Relaxed surfaces of ScRhTe (F-43m)

Miller indices refer to the conventional cell with roughly a = 6.3 Å. A slab's termination, or an adsorbate's site, needn't be the most stable one. Unless it was free, the lattice is the bulk crystal's, which may come from another functional.

A (110) slab (4 Rh, 4 Sc and 4 Te atoms), relaxed in r2SCAN+rVV10:
12
Lattice="4.4224 0 0 0 6.2542 0 0 0 21.5336" pbc="T T F"
Te 0 3.213 7.276
Sc 0 0.058 7.591
Rh 2.211 1.53 7.666
Sc 2.211 3.083 9.607
Rh 0 4.695 9.682
Te 2.211 6.183 9.7
Te 0 3.056 11.834
Rh 2.211 1.568 11.852
Sc 0 6.21 11.927
Sc 2.211 3.185 13.943
Rh 0 4.657 13.867
Te 2.211 0.086 14.258

A (110) slab with H added as an adsorbate (1 H, 8 Rh, 8 Sc and 8 Te atoms, net moment 0.8 μB), relaxed in r2SCAN+rVV10 with the first 12 atoms held:
25
Lattice="4.4224 6.2542 0 -4.4224 6.2542 0 0 0 21.5336" pbc="T T F"
Te 0 3.213 6.026
Te 0 9.467 6.026
Sc 0 0.058 6.341
Sc 0 6.313 6.341
Rh -2.211 7.784 6.416
Rh 2.211 7.784 6.416
Rh 0 4.695 8.432
Te -2.211 6.183 8.45
Te 2.211 6.183 8.45
Sc -2.211 9.337 8.357
Sc 2.211 9.337 8.357
Rh 0 10.95 8.432
Te -0.002 3.074 10.554
Rh -2.222 7.806 10.603
Rh 2.223 7.802 10.606
Te 0.003 9.293 10.601
Sc 0 6.205 10.678
Sc 0.001 12.44 10.697
Rh 0.005 10.863 12.63
Sc -2.181 3.083 12.775
Sc 2.183 3.087 12.765
Rh -0.022 4.532 12.777
Te -2.181 6.263 12.943
Te 2.188 6.258 12.95
H 0.089 3.096 13.704

A (110) slab with H added as an adsorbate (1 H, 8 Rh, 8 Sc and 8 Te atoms, net moment 1 μB), relaxed in HSE06+D4 with the first 12 atoms held:
25
Lattice="4.4224 6.2542 0 -4.4224 6.2542 0 0 0 21.5336" pbc="T T F"
Te 0 3.213 6.026
Te 0 9.467 6.026
Sc 0 0.058 6.341
Sc 0 6.313 6.341
Rh -2.211 7.784 6.416
Rh 2.211 7.784 6.416
Rh 0 4.695 8.432
Te -2.211 6.183 8.45
Te 2.211 6.183 8.45
Sc -2.211 9.337 8.357
Sc 2.211 9.337 8.357
Rh 0 10.95 8.432
Te 0.006 3.031 10.549
Te -0.009 9.319 10.527
Sc -0.002 6.2 10.639
Rh -2.207 7.81 10.563
Rh 2.206 7.823 10.556
Sc 0.003 12.466 10.626
Rh 0.007 4.611 12.566
Sc -2.209 9.333 12.696
Sc 2.209 9.362 12.657
Te 2.233 6.262 12.833
Rh -0.077 10.783 12.773
Te -2.234 6.247 12.859
H 0.277 9.369 13.623

A (110) slab (8 Rh, 8 Sc and 8 Te atoms), relaxed in HSE06+D4 with the first 12 atoms held:
24
Lattice="4.4224 6.2542 0 -4.4224 6.2542 0 0 0 21.5336" pbc="T T F"
Te 0 3.213 6.026
Te 0 9.467 6.026
Sc 0 0.058 6.341
Sc 0 6.313 6.341
Rh -2.211 7.784 6.416
Rh 2.211 7.784 6.416
Rh 0 4.695 8.432
Te -2.211 6.183 8.45
Te 2.211 6.183 8.45
Sc -2.211 9.337 8.357
Sc 2.211 9.337 8.357
Rh 0 10.95 8.432
Te 0 3.046 10.539
Te 0 9.3 10.539
Sc 0 6.216 10.636
Rh -2.211 7.834 10.56
Rh 2.211 7.834 10.56
Sc 0 12.47 10.636
Sc -2.211 3.194 12.609
Sc 2.211 3.194 12.609
Rh 0 4.647 12.555
Rh 0 10.902 12.555
Te -2.211 6.324 12.918
Te 2.211 6.324 12.918
